Relaxed surfaces of W2P3O13 (P21/c)

Miller indices refer to the conventional cell with roughly a = 9.8 Å, b = 19.5 Å, c = 6.4 Å, beta = 106.7°. A slab's termination, or an adsorbate's site, needn't be the most stable one. Unless it was free, the lattice is the bulk crystal's, which may come from another functional.

A (110) slab with O2H added as an adsorbate (HO54P12W8, net moment 1 μB), relaxed in r2SCAN+U with the first 20 atoms held:
75
Lattice="6.346 0 0 -2.9002 21.0756 0 0 0 23.3499" pbc="T T F"
O 4.147 8.308 5.836
O 1.403 12.655 5.981
O 4.57 11.174 6.826
O -0.342 18.562 6.972
O -0.527 14.143 7.147
O 3.387 14.088 7.111
O -0.312 3.643 7.237
O -0.817 6.66 7.214
P 4.404 7.849 7.181
W 1.423 13.84 7.171
O 3.112 7.08 7.813
O 1.513 5.293 8.044
P -1.755 14.045 8.032
W -0.416 5.075 8.106
O 4.002 4.823 8.252
O 4.786 8.797 8.312
O 1.475 15.586 8.325
P -0.294 18.654 8.423
W 4.61 10.832 8.461
P 2.848 5.781 8.639
O 0.273 10.779 8.697
O 1.685 12.881 8.836
O -1.781 15.326 8.891
O -0.132 20.145 8.921
O 2.692 10.576 9.003
O -1.724 12.831 8.97
O 1.134 18.022 8.991
P 1.481 11.434 9.286
O -1.353 17.983 9.293
O 2.932 1.711 9.379
P 1.398 16.563 9.477
O -0.353 4.926 9.966
O 2.744 6.014 10.1
W 2.844 0.313 10.327
O 2.705 16.628 10.276
O 0.265 16.171 10.449
O 4.777 0.001 10.55
O 0.864 0.521 10.493
W -1.715 16.315 10.55
O 4.876 10.382 10.671
O 1.327 11.611 10.836
P 6.054 0.052 11.388
O -1.833 14.954 11.546
O -0.428 19.723 11.534
P -0.429 5.018 11.558
O 2.78 3.708 11.844
O 3.432 19.667 11.842
O 4.689 5.828 11.932
O 2.985 1.219 12.041
O -0.425 3.598 12.048
O 0.766 5.858 11.96
O -1.648 17.584 11.954
P 4.692 10.642 12.116
W 2.721 5.714 12.313
O 3.505 11.602 12.385
P -1.479 19.076 12.436
O 2.597 7.754 12.478
O 5.893 0.939 12.608
W 1.569 11.46 12.698
P 2.833 2.533 12.81
O -0.358 11.178 12.782
O 4.383 9.377 12.983
P 3.06 8.659 13.609
O 1.991 9.892 13.6
O 1.535 12.847 13.637
O 1.576 2.413 13.663
O 4.033 2.619 13.769
W 5.972 2.486 13.908
O -1.391 19.237 13.873
O 2.665 5.408 13.969
O -0.127 4.24 14.542
O 3.307 8.176 14.949
O 5.995 1.689 15.382
H 1.127 5.11 15.585
O 0.452 4.447 15.821
